Relaxed point defects in CaCrO4 (I41/amd)

Each is one defect in a periodic cell, named by the atoms that it adds and removes. Nearby atoms may have rearranged, and its site needn't be the most stable one. Unless it was free, the lattice is the bulk crystal's, which may come from another functional.

One interstitial Li atom (Ca8Cr8LiO32, net moment 0.8 μB), relaxed in r2SCAN with the lattice free:
49
Lattice="-7.2604 0.0035 -6.266 -0.0213 7.2426 -6.2451 7.2426 -0.0213 -6.2451" pbc="T T T"
O -1.346 5.43 -15.858
O 1.259 5.398 -15.886
Cr -0.032 5.414 -14.871
O 3.569 6.716 -14.276
O -3.727 6.735 -14.24
O -0.036 4.117 -13.872
O -0.017 6.714 -13.869
Ca -0.023 1.811 -13.303
Cr -3.667 5.422 -13.276
Cr 3.562 5.413 -13.279
O -4.987 5.3 -12.257
O 2.264 5.414 -12.279
O 4.862 5.41 -12.277
O -2.365 5.46 -12.284
Ca -0.037 5.434 -11.728
O -0.013 0.534 -11.179
O -0.018 3.133 -11.177
O -3.705 3.103 -10.739
O 3.596 3.093 -10.725
Cr -0.016 1.835 -10.177
Ca 3.586 5.419 -10.153
Ca -3.611 5.442 -10.128
O -1.317 5.414 -9.587
O 1.279 5.433 -9.584
O -1.319 1.828 -9.18
O 1.28 1.832 -9.173
Ca -3.646 1.82 -8.628
Ca 3.598 1.8 -8.583
Cr -0.018 5.429 -8.585
O -3.678 4.138 -8.038
O 3.643 4.136 -8.024
O -0.002 4.137 -7.57
O -0.033 6.743 -7.598
Ca -0.024 1.764 -7.083
O -4.939 1.822 -6.486
O -2.334 1.82 -6.478
O 4.957 1.776 -6.531
O 2.315 1.859 -6.471
Cr 3.69 1.724 -5.472
Cr -3.641 1.816 -5.483
Li 1.945 3.47 -5.472
Ca -0.125 5.539 -5.472
O 0.118 3.141 -4.954
O -0.042 0.519 -4.927
O -3.645 0.51 -4.488
O 3.638 0.457 -4.414
Cr -0.004 1.821 -3.934
O -1.317 1.881 -2.971
O 1.279 1.771 -2.921
